Relaxed structures: P-3m1 CaO2H2(0001) on P-3m1 MgI2(0001)

4 cells of CaO2H2(0001) on 3 of MgI2(0001), with [2-1-10] along [1-100]; the film is strained by +0.7% and +0.7% in the plane and −0.5% along its normal. The learned potential PET-MAD placed the film on the substrate, for up to three pairs of terminations. DFT then relaxed up to 6 Å on each side of the interface, with the rest of the substrate held and the rest of the film rigid, and the same atoms of each slab alone.

The interface (16 Ca, 32 H, 18 I, 9 Mg and 32 O atoms), relaxed in r2SCAN+rVV10:
107
Lattice="0 7.1972 0 -6.233 -3.5986 0 0 0 51.2" pbc="T T F"
I -2.08 1.196 6.64
I -4.158 4.794 6.64
I -0.003 4.794 6.64
Mg -4.16 -0.006 8.294
Mg -2.083 3.593 8.294
Mg -0.005 7.192 8.294
I -4.16 2.395 9.954
I -0.005 2.395 9.954
I -2.083 5.993 9.954
I -4.155 -2.399 13.475
I -2.078 1.2 13.475
I 0 4.798 13.475
Mg -4.155 0 15.14
Mg 0 0 15.14
Mg -2.078 3.599 15.14
I -2.078 -1.2 16.806
I -4.155 2.399 16.806
I 0 2.399 16.806
I -6.232 1.178 20.308
I -2.08 1.183 20.308
I -4.159 4.776 20.308
Mg -4.174 -0.013 21.973
Mg -6.219 3.588 21.973
Mg -2.079 3.559 21.975
I -2.079 5.978 23.589
I -4.157 2.377 23.669
I -0.002 2.377 23.669
H -5.184 0.561 26.132
H -2.119 2.329 26.132
H -5.19 4.107 26.131
H -2.09 5.934 26.201
O -5.198 0.544 27.091
O -2.098 2.333 27.091
O -5.2 4.125 27.09
O -2.089 5.933 27.158
Ca -3.128 0.537 28.238
Ca -0.01 2.334 28.196
Ca -3.129 4.13 28.235
Ca -0.007 5.933 28.236
O -4.18 -1.265 29.358
O -1.042 0.547 29.359
O -4.166 2.335 29.373
O -1.043 4.122 29.357
H -4.194 -1.27 30.322
H -1.034 0.554 30.322
H -4.167 2.332 30.337
H -1.036 4.107 30.321
H -5.209 0.527 30.874
H -2.092 2.326 30.874
H -5.208 4.126 30.874
H -2.093 5.925 30.874
O -5.21 0.53 31.838
O -2.094 2.329 31.838
O -5.21 4.128 31.838
O -2.094 5.928 31.838
Ca -3.132 0.53 32.974
Ca -0.016 2.329 32.974
Ca -3.132 4.128 32.974
Ca -0.016 5.928 32.974
O -4.171 -1.271 34.11
O -1.054 0.528 34.11
O -4.171 2.327 34.11
O -1.054 4.126 34.11
H -4.17 -1.272 35.077
H -1.054 0.527 35.077
H -4.17 2.326 35.077
H -1.054 4.126 35.077
H -5.211 0.53 35.577
H -2.094 2.33 35.577
H -5.211 4.129 35.577
H -2.094 5.928 35.577
O -5.21 0.53 36.544
O -2.094 2.329 36.544
O -5.21 4.128 36.544
O -2.094 5.928 36.544
Ca -3.132 0.53 37.681
Ca -0.016 2.329 37.681
Ca -3.132 4.128 37.681
Ca -0.016 5.928 37.681
O -4.171 -1.271 38.817
O -1.054 0.528 38.817
O -4.171 2.327 38.817
O -1.054 4.126 38.817
H -4.172 -1.271 39.778
H -1.056 0.528 39.778
H -4.172 2.328 39.778
H -1.056 4.127 39.778
H -5.215 0.528 40.356
H -2.099 2.328 40.356
H -5.215 4.127 40.356
H -2.099 5.926 40.356
O -5.211 0.532 41.318
O -2.095 2.331 41.318
O -5.211 4.13 41.318
O -2.095 5.93 41.318
Ca -3.134 0.532 42.457
Ca -0.017 2.331 42.457
Ca -3.134 4.131 42.457
Ca -0.017 5.93 42.457
O -4.174 -1.269 43.58
O -1.058 0.53 43.58
O -4.174 2.329 43.58
O -1.058 4.129 43.58
H -4.168 -1.27 44.538
H -1.051 0.53 44.538
H -4.168 2.329 44.538
H -1.051 4.128 44.538

The strained slab of P-3m1 CaO2H2(0001) alone (16 Ca, 32 H and 32 O atoms), relaxed in r2SCAN+rVV10:
80
Lattice="0 7.1972 0 -6.233 -3.5986 0 0 0 32" pbc="T T F"
H -5.199 0.526 6.802
H -2.082 2.325 6.802
H -5.199 4.124 6.802
H -2.082 5.924 6.802
O -5.202 0.53 7.761
O -2.085 2.329 7.761
O -5.202 4.128 7.761
O -2.085 5.928 7.761
Ca -3.124 0.529 8.886
Ca -0.008 2.329 8.886
Ca -3.124 4.128 8.886
Ca -0.008 5.927 8.886
O -4.163 -1.27 10.019
O -1.047 0.53 10.019
O -4.163 2.329 10.019
O -1.047 4.128 10.019
H -4.164 -1.273 10.982
H -1.048 0.526 10.982
H -4.164 2.325 10.982
H -1.048 4.124 10.982
H -5.213 0.522 11.545
H -2.096 2.322 11.545
H -5.213 4.121 11.545
H -2.096 5.92 11.545
O -5.217 0.524 12.509
O -2.1 2.323 12.509
O -5.217 4.123 12.509
O -2.1 5.922 12.509
Ca -3.139 0.524 13.646
Ca -0.022 2.323 13.646
Ca -3.139 4.123 13.646
Ca -0.022 5.922 13.646
O -4.177 -1.277 14.781
O -1.061 0.522 14.781
O -4.177 2.321 14.781
O -1.061 4.121 14.781
H -4.176 -1.278 15.748
H -1.06 0.521 15.748
H -4.176 2.321 15.748
H -1.06 4.12 15.748
H -5.217 0.525 16.249
H -2.101 2.324 16.249
H -5.217 4.123 16.249
H -2.101 5.923 16.249
O -5.217 0.524 17.216
O -2.1 2.323 17.216
O -5.217 4.123 17.216
O -2.1 5.922 17.216
Ca -3.139 0.524 18.353
Ca -0.022 2.323 18.353
Ca -3.139 4.123 18.353
Ca -0.022 5.922 18.353
O -4.177 -1.277 19.488
O -1.061 0.522 19.488
O -4.177 2.321 19.488
O -1.061 4.121 19.488
H -4.178 -1.277 20.45
H -1.062 0.522 20.45
H -4.178 2.322 20.45
H -1.062 4.121 20.45
H -5.221 0.523 21.028
H -2.105 2.322 21.028
H -5.221 4.121 21.028
H -2.105 5.921 21.028
O -5.218 0.526 21.989
O -2.101 2.325 21.989
O -5.218 4.125 21.989
O -2.101 5.924 21.989
Ca -3.14 0.526 23.128
Ca -0.023 2.325 23.128
Ca -3.14 4.125 23.128
Ca -0.023 5.924 23.128
O -4.18 -1.275 24.251
O -1.064 0.524 24.251
O -4.18 2.324 24.251
O -1.064 4.123 24.251
H -4.174 -1.275 25.209
H -1.058 0.524 25.209
H -4.174 2.323 25.209
H -1.058 4.123 25.209
